Relaxed point defects in Ga4In2O9 (C2/m)

Each is one defect in a periodic cell, named by the atoms that it adds and removes. Nearby atoms may have rearranged, and its site needn't be the most stable one. Unless it was free, the lattice is the bulk crystal's, which may come from another functional.

O in place of one Ga atom (Ga23In12O55, charge -4, atomic moments summing to 0.9 μB), loosely relaxed in r2SCAN:
90
Lattice="0 9.5133 0 -7.6785 4.7567 5.7836 11.421 0 5.8135" pbc="T T T"
O -0.586 1.812 0.963
Ga -1.459 3.409 1.179
Ga -1.415 6.404 1.216
Ga -1.389 9.651 1.42
O -0.387 4.874 1.457
O -0.499 7.977 1.522
Ga 1.579 4.715 1.836
In 1.662 7.875 1.785
In 1.359 1.651 1.944
O 3.565 4.761 2.427
O 3.782 8.01 2.443
O -2.955 9.517 2.421
O -2.75 3.278 2.513
O -2.792 6.31 2.483
O 3.668 1.464 2.552
O 1.43 3.31 3.15
O 1.434 6.22 3.263
O -0.714 10.398 3.284
O 1.679 9.389 3.369
In 3.575 6.402 3.903
In 3.36 3.134 3.986
Ga -2.932 4.801 4.024
In -2.852 7.925 3.96
Ga 3.543 9.502 3.951
In -2.561 11.236 4.02
O 5.564 3.209 4.307
O -1.112 4.744 4.291
O 5.463 9.532 4.275
O 5.643 6.376 4.431
O -0.757 7.717 4.393
Ga 0.174 9.314 4.461
Ga 6.406 1.587 4.578
Ga 6.554 4.768 4.577
Ga 0.084 6.034 4.604
Ga 6.479 8.01 4.594
O 9.355 3.46 5.227
O 3.241 4.815 5.179
O -3.35 6.28 5.243
O 3.234 8.048 5.214
O -3.071 9.587 5.225
O 3.22 10.942 5.237
O -3.498 12.838 5.199
O 9.49 6.289 5.253
O 9.466 9.495 5.432
O -1.06 11.935 5.64
O 0.565 9.533 6.228
O -5.735 8.055 6.326
O -5.754 10.945 6.35
O 6.876 1.504 6.356
O 6.983 4.744 6.352
O -5.88 4.844 6.396
O 0.703 6.237 6.377
O 6.896 8.063 6.379
O 1.346 3.517 6.688
Ga -2.514 12.704 6.8
Ga 3.278 4.651 6.973
Ga -2.731 6.25 6.984
Ga 3.657 7.934 7.009
Ga -2.739 9.473 7.002
Ga 3.665 11.026 7.016
O 4.413 6.269 7.221
O -1.836 7.869 7.232
O 4.43 3.176 7.288
O -1.603 4.779 7.257
O 4.672 9.487 7.321
In 0.344 11.305 7.331
O -1.851 11.017 7.513
In 6.506 6.378 7.595
In 0.276 7.937 7.586
Ga 6.627 9.538 7.622
In 6.552 3.151 7.651
Ga 0.358 4.812 7.662
O 2.339 8.061 8.346
O 2.364 10.993 8.369
O 2.305 4.94 8.526
O 6.549 4.796 9.138
O 0.099 6.308 9.09
O 6.438 8.038 9.067
O 0.203 9.582 9.06
O 6.443 11.016 9.051
O 0.103 12.81 9.059
Ga 2.128 9.587 9.738
In 2.182 12.723 9.823
In 2.183 6.437 10.031
O 4.327 6.393 10.049
O 4.089 9.537 10.127
O 4.316 12.697 10.189
Ga 5.214 4.805 10.432
Ga 5.142 8.015 10.415
Ga 5.168 11.046 10.396

O in place of one In atom (Ga24In11O55, charge +1, atomic moments summing to 1.8 μB), loosely relaxed in r2SCAN:
90
Lattice="0 9.5133 0 -7.6785 4.7567 5.7836 11.421 0 5.8135" pbc="T T T"
Ga -1.323 3.225 1.205
Ga -1.415 6.283 1.22
Ga -1.463 9.539 1.21
O -0.504 1.585 1.448
O -0.363 4.785 1.476
O -0.58 7.924 1.474
Ga 1.603 4.727 1.809
In 1.531 7.886 1.787
In 1.646 1.665 1.873
O 3.466 4.828 2.394
O 3.678 7.939 2.447
O -2.851 9.515 2.441
O 3.669 1.347 2.531
O -2.66 3.26 2.533
O -2.737 6.253 2.545
O 1.237 3.322 3.146
O 1.408 6.264 3.293
O 1.575 9.498 3.364
Ga 3.553 9.386 3.71
In 3.506 6.268 3.894
Ga -2.897 4.779 3.997
In -2.876 7.896 3.978
In -2.855 11.108 3.978
O 5.715 3.181 4.339
O -0.972 4.791 4.312
O 5.579 6.312 4.34
O 5.389 9.524 4.308
O -0.764 7.941 4.4
O -0.752 11.085 4.363
Ga 6.466 1.503 4.561
Ga 0.054 3.247 4.551
Ga 6.607 4.785 4.582
Ga 0.077 6.295 4.599
Ga 6.402 7.975 4.587
Ga 0.209 9.514 4.609
O 3.302 3.124 4.702
O 3.201 8.026 5.107
O -3.229 6.237 5.245
O -3.282 9.497 5.239
O -3.224 12.798 5.187
O 9.532 3.293 5.25
O 2.994 4.361 5.324
O 9.477 6.203 5.271
O 9.438 9.546 5.285
O 2.97 2.018 5.405
O 6.948 1.454 6.341
O 0.562 3.303 6.335
O 7.018 4.772 6.344
O 0.682 6.205 6.348
O -5.769 8.045 6.304
O 0.782 9.525 6.339
O -5.815 10.972 6.339
O -5.763 4.773 6.352
O 6.916 8.042 6.352
Ga 3.603 7.999 6.904
Ga -2.656 12.711 6.929
Ga -2.723 6.264 7.024
Ga -2.841 9.494 7.001
Ga 3.613 4.713 7.146
O 4.455 6.324 7.086
O 4.645 9.537 7.18
O -1.838 11.064 7.22
Ga 3.75 11.112 7.236
O 4.621 3.199 7.305
O -1.665 4.74 7.273
O -1.854 7.917 7.322
In 6.736 3.137 7.607
Ga 0.255 4.752 7.587
In 6.583 6.377 7.616
In 0.285 7.896 7.579
Ga 6.638 9.507 7.59
In 0.255 11.139 7.58
O 2.199 4.716 8.281
O 2.371 8.011 8.314
O 2.343 11.05 8.39
O 0.103 6.228 9.013
O 6.424 8.035 9.012
O 6.438 10.993 9.026
O 6.59 4.758 9.139
O 0.272 9.526 9.106
O 0.058 12.769 9.055
In 2.188 6.378 9.791
Ga 2.174 9.514 9.813
In 2.13 12.659 9.873
O 4.309 6.331 10.041
O 4.11 9.523 10.046
O 4.273 12.682 10.137
Ga 5.233 4.751 10.416
Ga 5.121 7.982 10.369
Ga 5.137 11.044 10.388

O in place of one In atom (Ga24In11O55, charge -1), loosely relaxed in r2SCAN:
90
Lattice="0 9.5133 0 -7.6785 4.7567 5.7836 11.421 0 5.8135" pbc="T T T"
Ga -1.319 3.235 1.214
Ga -1.412 6.301 1.212
Ga -1.46 9.537 1.208
O -0.512 1.587 1.449
O -0.374 4.801 1.463
O -0.563 7.933 1.462
Ga 1.593 4.729 1.821
In 1.552 7.89 1.819
In 1.65 1.676 1.9
O 3.462 4.843 2.374
O -2.849 9.516 2.439
O 3.666 1.332 2.509
O -2.667 3.267 2.538
O -2.733 6.262 2.54
O 3.678 7.942 2.491
O 1.208 3.326 3.12
O 1.403 6.267 3.31
O 1.564 9.499 3.381
Ga 3.53 9.441 3.786
In 3.497 6.217 3.942
Ga -2.882 4.766 3.992
In -2.88 7.898 3.994
In -2.846 11.12 3.975
O 5.893 3.197 4.098
O -0.963 4.787 4.337
O -0.759 7.941 4.326
O 5.386 9.543 4.331
O 5.582 6.317 4.359
O -0.743 11.09 4.381
Ga 6.443 1.561 4.566
Ga 0.111 3.25 4.564
Ga 6.598 4.759 4.602
Ga 0.073 6.302 4.623
Ga 6.393 7.987 4.594
Ga 0.198 9.508 4.634
O 3.57 3.082 4.807
O 3.191 8.024 5.133
O 9.554 3.296 5.25
O -3.258 6.213 5.218
O -3.302 9.519 5.222
O -3.228 12.798 5.207
O 2.93 4.351 5.295
O 9.5 6.226 5.259
O 9.467 9.534 5.275
O 2.917 11.392 5.35
O -5.768 8.047 6.305
O -5.821 10.987 6.347
O 6.937 1.455 6.354
O 0.528 3.304 6.367
O -5.784 4.781 6.367
O 7.017 4.784 6.368
O 0.664 6.233 6.372
O 6.922 8.045 6.359
O 0.737 9.485 6.369
Ga 3.594 7.991 6.929
Ga 3.581 4.691 7.041
Ga -2.734 6.262 7.001
Ga -2.844 9.481 6.991
Ga -2.67 12.709 6.961
O 4.444 6.32 7.117
O -1.853 7.902 7.084
Ga 3.693 11.101 7.082
O 4.64 9.523 7.219
O -1.841 11.059 7.222
O 4.585 3.181 7.329
O -1.673 4.742 7.278
In 6.693 3.139 7.606
Ga 0.258 4.758 7.596
In 6.57 6.379 7.622
Ga 6.618 9.514 7.591
In 0.266 11.134 7.587
In 0.191 7.898 7.676
O 2.218 4.717 8.264
O 2.351 8.014 8.329
O 2.365 11.049 8.367
O 0.125 6.174 9.029
O 6.426 8.036 9.023
O 6.449 11 9.042
O 6.59 4.752 9.145
O 0.299 9.585 9.131
O 0.055 12.771 9.067
In 2.192 6.375 9.778
Ga 2.183 9.527 9.798
In 2.155 12.661 9.825
O 4.315 6.337 10.048
O 4.116 9.526 10.057
O 4.286 12.691 10.153
Ga 5.238 4.757 10.425
Ga 5.122 7.987 10.378
Ga 5.139 11.051 10.394

O in place of one In atom (Ga24In11O55, charge -3), loosely relaxed in r2SCAN:
90
Lattice="0 9.5133 0 -7.6785 4.7567 5.7836 11.421 0 5.8135" pbc="T T T"
Ga -1.33 3.213 1.191
Ga -1.381 6.294 1.185
Ga -1.443 9.522 1.177
O -0.501 1.58 1.448
O -0.375 4.77 1.433
O -0.549 7.926 1.447
Ga 1.592 4.754 1.818
In 1.592 7.906 1.816
In 1.673 1.67 1.92
O 3.438 4.929 2.309
O -2.813 9.504 2.437
O 3.668 1.3 2.514
O -2.678 3.25 2.521
O -2.702 6.236 2.528
O 3.67 7.964 2.517
O 1.27 3.335 3.123
O 1.337 6.293 3.217
O 1.502 9.481 3.338
In 3.52 6.258 3.936
Ga -2.844 4.742 3.997
In -2.84 7.878 3.983
Ga 3.489 9.591 4.022
In -2.802 11.12 3.97
O 5.878 3.134 4.149
O -0.921 4.751 4.326
O 5.649 6.356 4.342
O -0.753 7.924 4.332
O 5.458 9.499 4.336
O -0.702 11.113 4.386
Ga 6.463 1.508 4.611
Ga 0.204 3.251 4.581
Ga 6.523 4.747 4.621
Ga 0.112 6.288 4.61
Ga 6.478 7.98 4.6
Ga 0.208 9.497 4.636
O 3.776 4.333 5.021
O 9.562 3.26 5.225
O -3.213 6.193 5.216
O 9.535 6.226 5.231
O 3.213 7.989 5.156
O -3.251 9.514 5.198
O 9.515 9.512 5.237
O -3.204 12.785 5.219
O 2.958 10.814 5.318
O 2.41 5.092 5.428
O -5.777 4.794 6.35
O -5.736 8.046 6.312
O -5.86 10.999 6.309
O 6.996 1.423 6.383
O 0.583 3.272 6.385
O 7.015 4.749 6.375
O 0.483 6.265 6.416
O 7.018 8.025 6.371
O 0.571 9.412 6.406
Ga 3.601 4.671 6.894
Ga 3.62 7.948 6.937
Ga 3.666 10.986 6.941
Ga -2.735 6.227 7.02
Ga -2.851 9.491 6.978
Ga -2.687 12.7 7.005
O 4.493 6.306 7.224
O -1.93 7.894 7.152
O -1.834 11.054 7.225
O 4.533 3.082 7.342
O -1.662 4.713 7.281
O 4.707 9.444 7.302
In 6.635 3.109 7.612
Ga 0.281 4.745 7.594
In 6.594 6.363 7.622
Ga 6.641 9.486 7.608
In 0.28 11.1 7.58
In 0.099 7.881 7.753
O 2.27 4.706 8.231
O 2.325 7.999 8.31
O 2.384 10.979 8.342
O 6.481 8.013 9.049
O 0.116 12.754 9.046
O 0.145 6.13 9.058
O 6.486 10.982 9.061
O 6.62 4.737 9.15
O 0.267 9.567 9.174
In 2.241 6.349 9.724
In 2.213 12.643 9.746
Ga 2.177 9.507 9.769
O 4.343 6.348 10.074
O 4.121 9.502 10.059
O 4.316 12.697 10.125
Ga 5.257 4.76 10.412
Ga 5.157 7.991 10.388
Ga 5.134 11.043 10.358

O in place of one In atom (Ga24In11O55, charge -5), loosely relaxed in r2SCAN:
90
Lattice="0 9.5133 0 -7.6785 4.7567 5.7836 11.421 0 5.8135" pbc="T T T"
Ga -1.343 3.194 1.179
Ga -1.366 6.291 1.197
Ga -1.41 9.536 1.171
O -0.391 4.747 1.435
O -0.478 1.588 1.463
O -0.551 7.93 1.456
Ga 1.553 4.763 1.848
In 1.563 7.898 1.85
In 1.779 1.673 1.919
O 3.392 4.922 2.329
O 3.785 1.246 2.432
O -2.787 9.493 2.426
O -2.683 3.249 2.517
O -2.695 6.229 2.519
O 3.603 7.909 2.536
O 1.289 3.298 3.143
O 1.27 6.259 3.144
O 1.531 9.513 3.351
O 6.152 3.057 3.893
In -2.791 11.108 3.947
Ga -2.778 4.717 3.982
In 3.445 6.201 4.028
In -2.725 7.838 4.016
Ga 3.537 9.601 3.984
O 5.686 6.483 4.111
O -0.866 4.706 4.364
O -0.629 7.85 4.36
O 5.483 9.526 4.39
O -0.696 11.045 4.39
Ga 6.555 1.483 4.63
Ga 0.207 3.184 4.6
Ga 6.508 8.007 4.582
Ga 6.18 4.738 4.656
Ga 0.265 9.45 4.697
Ga 0.335 6.173 4.809
O 4.339 4.57 5.061
O 3.223 8.061 5.15
O -3.359 9.493 5.123
O 9.584 3.244 5.212
O -3.147 6.136 5.212
O 9.615 6.255 5.23
O 9.632 9.502 5.218
O -3.236 12.762 5.197
O 2.997 10.872 5.256
O 2.015 5.554 5.538
O 6.999 4.75 6.336
O -5.741 8.057 6.321
O -5.846 10.996 6.298
O 7.002 1.461 6.416
O 0.626 3.219 6.4
O -5.786 4.778 6.361
O 7.02 8.037 6.37
O 0.585 9.387 6.479
Ga 3.442 4.773 6.637
O -0.2 6.265 6.623
Ga 3.593 7.996 6.937
Ga -2.978 9.492 6.92
Ga 3.639 11.021 6.911
Ga -2.485 6.157 6.98
Ga -2.788 12.612 7.01
O -2.025 7.965 7.05
O -1.882 10.999 7.094
O 4.432 3.137 7.305
O 4.445 6.368 7.253
O 4.699 9.484 7.299
O -1.698 4.496 7.425
In 6.534 3.153 7.613
Ga 0.272 4.697 7.63
In 6.559 6.357 7.602
Ga 6.636 9.486 7.619
In 0.194 11.082 7.651
In -0.055 7.926 7.937
O 2.279 4.71 8.154
O 2.285 8.021 8.313
O 2.374 10.957 8.333
O 6.515 7.998 9.046
O 6.476 10.988 9.031
O 6.625 4.748 9.143
O 0.246 6.032 9.146
O 0.189 12.766 9.07
O 0.212 9.648 9.257
In 2.299 6.343 9.673
In 2.282 12.648 9.682
Ga 2.125 9.516 9.779
O 4.38 6.35 10.097
O 4.128 9.486 10.055
O 4.366 12.686 10.112
Ga 5.283 4.757 10.419
Ga 5.193 7.998 10.384
Ga 5.147 11.016 10.357

O in place of one In atom (Ga24In11O55, charge -2, atomic moments summing to 0.9 μB), loosely relaxed in r2SCAN:
90
Lattice="0 9.5133 0 -7.6785 4.7567 5.7836 11.421 0 5.8135" pbc="T T T"
Ga -1.324 3.24 1.206
Ga -1.415 6.307 1.19
Ga -1.455 9.552 1.185
O -0.51 1.597 1.44
O -0.378 4.807 1.419
O -0.574 7.943 1.432
Ga 1.595 4.763 1.814
In 1.551 7.915 1.798
In 1.68 1.689 1.88
O 3.445 4.885 2.35
O -2.823 9.526 2.442
O 3.681 1.28 2.473
O -2.674 3.271 2.528
O -2.708 6.258 2.546
O 3.666 7.952 2.505
O 1.189 3.335 3.074
O 1.339 6.307 3.203
O 1.547 9.514 3.349
Ga 3.546 9.452 3.827
Ga -2.858 4.763 3.995
In 3.489 6.244 3.96
In -2.843 7.896 3.994
In -2.826 11.137 3.968
O -0.939 4.781 4.326
O -0.74 7.941 4.341
O 5.447 9.512 4.315
O 5.667 3.179 4.377
O 5.62 6.332 4.354
O -0.726 11.117 4.375
Ga 6.424 1.566 4.589
Ga 0.16 3.271 4.565
Ga 6.535 4.731 4.62
Ga 0.129 6.29 4.603
Ga 6.447 7.975 4.605
Ga 0.199 9.521 4.61
O 3.193 2.643 4.907
O 9.557 3.291 5.236
O -3.208 6.215 5.227
O 9.502 6.242 5.231
O 3.201 8.073 5.157
O -3.25 9.526 5.215
O -3.223 12.803 5.213
O 2.674 5.035 5.341
O 9.477 9.54 5.253
O 3.16 10.837 5.335
O -5.784 4.795 6.341
O -5.747 8.069 6.293
O -5.798 11.01 6.316
O 6.959 1.446 6.372
O 0.597 3.278 6.362
O 7.075 4.786 6.367
O 0.474 6.263 6.403
O 6.995 8.036 6.367
O 0.696 9.509 6.356
Ga 3.5 4.719 6.869
Ga 3.648 7.94 6.928
Ga -2.684 6.254 7.013
Ga -2.858 9.493 6.997
Ga -2.691 12.708 6.977
O 4.505 6.309 7.222
O -1.879 7.923 7.204
Ga 3.757 11.022 7.153
O -1.849 11.07 7.219
O 4.515 3.18 7.277
O -1.657 4.708 7.285
O 4.713 9.46 7.292
In 6.651 3.151 7.582
Ga 0.276 4.757 7.588
In 6.589 6.371 7.627
In 0.206 7.921 7.647
Ga 6.667 9.502 7.599
In 0.242 11.125 7.601
O 2.21 4.737 8.251
O 2.359 8.021 8.305
O 2.36 11.009 8.36
O 6.473 8.035 9.045
O 6.457 11.015 9.036
O 6.603 4.749 9.149
O 0.097 6.235 9.055
O 0.245 9.535 9.143
O 0.086 12.765 9.052
In 2.193 6.379 9.745
Ga 2.165 9.52 9.799
In 2.181 12.677 9.783
O 4.312 6.363 10.078
O 4.115 9.537 10.054
O 4.297 12.699 10.125
Ga 5.232 4.775 10.402
Ga 5.138 8.007 10.372
Ga 5.147 11.059 10.381

O in place of one In atom (Ga24In11O55, charge -4, atomic moments summing to 0.9 μB), loosely relaxed in r2SCAN:
90
Lattice="0 9.5133 0 -7.6785 4.7567 5.7836 11.421 0 5.8135" pbc="T T T"
Ga -1.337 3.213 1.19
Ga -1.36 6.295 1.199
Ga -1.422 9.524 1.179
O -0.499 1.587 1.468
O -0.373 4.761 1.458
O -0.533 7.928 1.456
Ga 1.594 4.749 1.833
In 1.594 7.901 1.828
In 1.679 1.668 1.943
O 3.442 4.902 2.325
O -2.803 9.503 2.425
O 3.678 1.297 2.502
O -2.685 3.253 2.518
O -2.699 6.228 2.516
O 3.652 7.957 2.533
O 1.28 3.326 3.157
O 1.345 6.27 3.187
O 1.51 9.479 3.361
O 6.106 3.06 3.837
Ga -2.823 4.726 3.978
In 3.509 6.214 4
In -2.793 7.856 3.999
Ga 3.488 9.577 4.02
In -2.797 11.116 3.956
O 5.68 6.477 4.155
O -0.693 7.87 4.314
O -0.899 4.734 4.356
O 5.45 9.513 4.355
O -0.699 11.065 4.377
Ga 6.506 1.487 4.594
Ga 0.196 3.205 4.607
Ga 6.201 4.726 4.631
Ga 6.506 8.015 4.59
Ga 0.217 6.227 4.675
Ga 0.23 9.456 4.691
O 4.313 4.521 5.058
O 9.578 3.249 5.231
O -3.239 6.154 5.191
O 9.599 6.249 5.239
O 3.174 8.008 5.171
O -3.324 9.506 5.155
O 9.599 9.503 5.231
O -3.213 12.778 5.21
O 2.953 10.839 5.295
O 2.141 5.33 5.526
O 6.963 4.736 6.327
O -5.747 8.042 6.328
O -5.83 10.988 6.312
O 6.964 1.454 6.382
O 0.575 3.227 6.408
O -5.765 4.792 6.365
O 7.02 8.039 6.37
O 0.339 6.295 6.522
O 0.536 9.387 6.468
Ga 3.555 4.714 6.732
Ga -2.899 9.483 6.937
Ga 3.636 10.999 6.931
Ga -2.732 6.2 6.995
O -1.968 7.888 6.975
Ga 3.593 7.975 6.955
Ga -2.718 12.683 7.011
O -1.862 11.039 7.128
O 4.461 3.1 7.332
O -1.672 4.678 7.309
O 4.465 6.35 7.257
O 4.694 9.465 7.297
In 6.568 3.136 7.611
Ga 0.305 4.712 7.621
In 6.575 6.353 7.595
Ga 6.631 9.489 7.612
In 0.225 11.076 7.659
In -0.022 7.908 7.914
O 2.303 4.703 8.188
O 2.296 8.023 8.333
O 2.367 10.962 8.347
O 6.495 8.002 9.044
O 6.478 10.984 9.039
O 6.614 4.736 9.137
O 0.217 6.044 9.114
O 0.163 12.783 9.059
O 0.208 9.634 9.257
In 2.279 6.344 9.696
In 2.27 12.646 9.708
Ga 2.126 9.511 9.791
O 4.367 6.346 10.103
O 4.123 9.491 10.068
O 4.359 12.685 10.142
Ga 5.28 4.76 10.425
Ga 5.177 7.992 10.39
Ga 5.144 11.017 10.366

Ga in place of one O atom (Ga25In12O53, charge +1), loosely relaxed in r2SCAN:
90
Lattice="0 9.5133 0 -7.6785 4.7567 5.7836 11.421 0 5.8135" pbc="T T T"
Ga -1.413 3.234 1.197
Ga -1.414 6.28 1.196
Ga -1.556 9.513 1.2
O -0.587 1.581 1.408
O -0.586 7.931 1.407
O -0.394 4.757 1.526
In 1.515 1.611 1.791
Ga 1.57 4.756 1.762
In 1.517 7.901 1.788
O 3.516 4.754 2.535
O -2.886 9.512 2.488
O 3.583 1.498 2.588
O -2.691 3.273 2.578
O -2.692 6.241 2.577
O 3.583 8.012 2.588
O 1.368 3.283 3.193
O 1.367 6.228 3.189
O 1.494 9.509 3.362
Ga 3.439 9.517 3.948
In 3.392 3.151 4.049
Ga -2.917 4.757 3.994
In -2.936 7.912 4.046
In -2.935 11.111 4.046
In 3.385 6.359 4.05
O 5.588 9.525 4.091
O -0.832 7.961 4.252
O -0.83 11.067 4.25
Ga 0.007 3.168 4.449
O 5.495 3.232 4.419
O -0.964 4.758 4.434
Ga 0.007 6.347 4.446
O 5.491 6.274 4.408
Ga 6.537 4.757 4.629
Ga 0.124 9.513 4.6
Ga 6.35 1.639 4.762
Ga 6.318 7.879 4.759
O -3.279 6.205 5.216
O 3.36 8.094 5.236
O 3.304 10.934 5.239
O -3.278 12.82 5.214
O 9.461 3.304 5.256
O 9.455 6.21 5.257
O -3.293 9.511 5.322
O 9.389 9.515 5.253
O 2.914 4.753 5.452
O 0.875 3.015 6.074
O 0.897 6.509 6.061
O -5.709 4.757 6.336
O -5.791 8.048 6.339
O -5.79 10.977 6.337
O 6.971 4.757 6.388
O 6.933 8.069 6.446
O 0.556 9.514 6.352
O 6.948 1.447 6.451
Ga 1.113 4.762 6.747
Ga -2.806 6.113 6.996
Ga 3.636 11.027 7.046
Ga -2.808 12.905 6.996
Ga 3.859 4.752 7.068
Ga 3.649 7.999 7.05
Ga -2.785 9.509 7.061
O -1.921 7.819 7.232
O -1.923 11.2 7.228
O 4.583 3.101 7.268
O 4.583 6.403 7.273
O 4.67 9.518 7.357
In 0.191 7.87 7.586
In 0.185 11.156 7.591
In 6.67 3.134 7.68
In 6.671 6.382 7.677
Ga 6.594 9.516 7.702
O 2.392 4.755 8.238
Ga -0.711 4.759 8.257
O 2.296 8.002 8.338
O 2.29 11.026 8.342
O 6.424 8.034 9.105
O 0.174 9.513 9.121
O 6.425 10.994 9.106
O 6.556 4.757 9.155
O -0.01 6.388 9.206
O -0.027 12.646 9.205
In 2.145 6.378 9.809
Ga 2.104 9.515 9.796
In 2.135 12.65 9.811
O 4.258 6.343 10.144
O 4.047 9.514 10.109
O 4.254 12.687 10.142
Ga 5.193 4.757 10.414
Ga 5.078 7.99 10.402
Ga 5.076 11.04 10.401

Ga in place of one O atom (Ga25In12O53, charge +3), loosely relaxed in r2SCAN:
90
Lattice="0 9.5133 0 -7.6785 4.7567 5.7836 11.421 0 5.8135" pbc="T T T"
Ga -1.351 3.228 1.209
Ga -1.355 6.282 1.208
Ga -1.54 9.51 1.203
O -0.562 1.565 1.475
O -0.564 7.943 1.474
O -0.355 4.756 1.565
In 1.54 1.598 1.782
Ga 1.607 4.756 1.803
In 1.536 7.913 1.792
O 3.628 1.458 2.524
O 3.539 4.755 2.451
O 3.628 8.05 2.529
O -2.869 9.513 2.49
O -2.682 3.297 2.593
O -2.684 6.212 2.591
O 1.431 3.232 3.237
O 1.432 6.28 3.241
O 1.494 9.515 3.309
Ga -2.54 4.755 3.857
In 3.523 3.122 3.954
In 3.524 6.384 3.957
In -2.893 7.895 4.004
In -2.893 11.128 4.006
Ga 3.455 9.509 4.059
O 5.405 9.509 4.283
O 5.623 3.166 4.353
O -0.788 4.758 4.407
O 5.624 6.343 4.358
O -0.781 7.882 4.387
O -0.78 11.149 4.389
Ga 6.431 1.51 4.612
Ga 0.221 3.198 4.645
Ga 6.567 4.753 4.628
Ga 0.218 6.319 4.646
Ga 6.436 7.998 4.612
Ga 0.12 9.515 4.591
O -3.353 3.424 5.25
O 3.019 4.752 5.176
O -3.346 6.086 5.249
O -3.286 9.511 5.249
O 9.429 3.348 5.31
O 9.427 6.168 5.307
O 3.159 8.022 5.262
O 9.348 9.512 5.294
O 3.156 10.996 5.258
Ga -4.836 4.757 5.416
O -5.758 8.034 6.345
O 0.647 9.512 6.323
O -5.761 10.998 6.348
O 6.976 1.45 6.37
O 0.693 3.323 6.429
O 7.002 4.755 6.398
O 0.689 6.19 6.43
O 6.981 8.062 6.371
Ga 3.543 4.749 6.865
Ga -2.693 6.304 7.045
Ga 3.663 7.972 7.046
Ga -2.783 9.51 6.986
Ga 3.663 11.043 7.042
Ga -2.696 12.716 7.046
O -1.718 4.753 7.237
O -1.845 7.912 7.203
O -1.846 11.108 7.203
O 4.513 3.192 7.316
O 4.514 6.304 7.327
O 4.688 9.508 7.325
In 6.645 3.115 7.595
Ga 0.133 4.755 7.595
In 6.648 6.397 7.592
In 0.278 7.908 7.604
Ga 6.621 9.514 7.609
In 0.277 11.116 7.603
O 2.344 8.02 8.385
O 2.343 11.006 8.382
O 2.668 4.758 8.527
O 0.068 6.197 9.02
O 0.07 12.825 9.019
O 6.449 7.983 9.073
O 0.218 9.513 9.127
O 6.449 11.043 9.075
O 6.337 4.757 9.235
Ga 4.455 4.768 9.417
Ga 2.162 9.515 9.8
In 2.051 6.43 9.893
In 2.056 12.597 9.889
O 4.093 9.519 10.143
O 4.186 6.372 10.287
O 4.191 12.67 10.283
Ga 5.11 7.985 10.393
Ga 5.109 11.054 10.394

Ga in place of one O atom (Ga25In12O53, charge +5), loosely relaxed in r2SCAN:
90
Lattice="0 9.5133 0 -7.6785 4.7567 5.7836 11.421 0 5.8135" pbc="T T T"
Ga -1.514 9.488 1.168
Ga -1.414 3.198 1.282
Ga -1.4 6.239 1.251
O -0.589 1.558 1.446
O -0.607 7.897 1.423
O -0.383 4.714 1.507
In 1.513 1.604 1.801
Ga 1.554 4.756 1.802
In 1.481 7.903 1.837
O 3.533 4.823 2.441
O -2.848 9.53 2.444
O 3.637 1.421 2.539
O -2.731 3.273 2.588
O -2.716 6.219 2.566
O 3.589 8.027 2.572
O 1.454 3.269 3.276
O 1.365 6.218 3.291
O 1.538 9.544 3.385
In 3.678 3.142 3.701
In 3.404 6.401 3.942
Ga -2.932 4.758 4.035
In -2.81 7.911 3.994
Ga 3.448 9.492 3.97
In -2.883 11.115 4.005
O -0.99 4.77 4.346
O 5.387 9.523 4.331
O 5.704 3.201 4.36
Ga 0.019 3.25 4.447
O -0.729 7.92 4.416
O -0.771 11.116 4.413
Ga 6.715 4.759 4.53
O 5.531 6.258 4.5
Ga 6.472 1.508 4.626
Ga 0.072 6.268 4.639
Ga 6.393 7.976 4.65
Ga 0.181 9.524 4.631
O -3.287 6.247 5.201
O -3.25 9.508 5.244
O 9.451 9.483 5.184
O -3.305 12.787 5.215
O 3.182 4.624 5.299
O 9.418 6.117 5.285
O 3.141 8.048 5.26
O 3.193 11.213 5.34
O 9.294 3.251 5.376
O 0.644 3.403 6.312
Ga 4.71 4.928 6.321
Ga 2.475 3.212 6.363
O -5.764 4.734 6.351
O 6.631 4.77 6.385
O 0.609 6.14 6.435
O 7.016 8.033 6.377
O -5.746 8.053 6.386
O 0.669 9.531 6.383
O -5.802 10.984 6.39
O 6.748 10.986 6.439
Ga -2.786 6.301 6.936
Ga 3.595 7.92 7.039
Ga -2.772 9.533 6.963
Ga 4.035 10.944 7.044
Ga -2.858 12.712 6.972
O 4.429 3.274 7.216
O -1.84 4.734 7.253
O -1.902 7.91 7.344
O -1.898 11.141 7.323
O 4.51 6.363 7.391
O 4.717 9.357 7.401
Ga -0.063 4.805 7.639
In 0.257 7.884 7.581
In 0.179 11.138 7.584
Ga 6.677 9.473 7.663
In 6.645 3.118 7.759
In 6.665 6.457 7.761
O 2.357 11.531 7.951
O 2.321 7.989 8.429
O 0.067 12.827 9.016
O 0.141 6.177 9.061
O 6.488 8.074 9.127
O 0.37 9.588 9.112
O 6.402 10.972 9.092
O 6.551 4.764 9.166
In 2.198 6.428 9.917
In 2.141 12.519 9.901
Ga 2.17 9.364 9.979
O 4.054 9.51 10.134
O 4.241 12.662 10.106
O 4.276 6.372 10.191
Ga 5.179 4.746 10.42
Ga 5.165 8.003 10.439
Ga 5.116 11.041 10.451
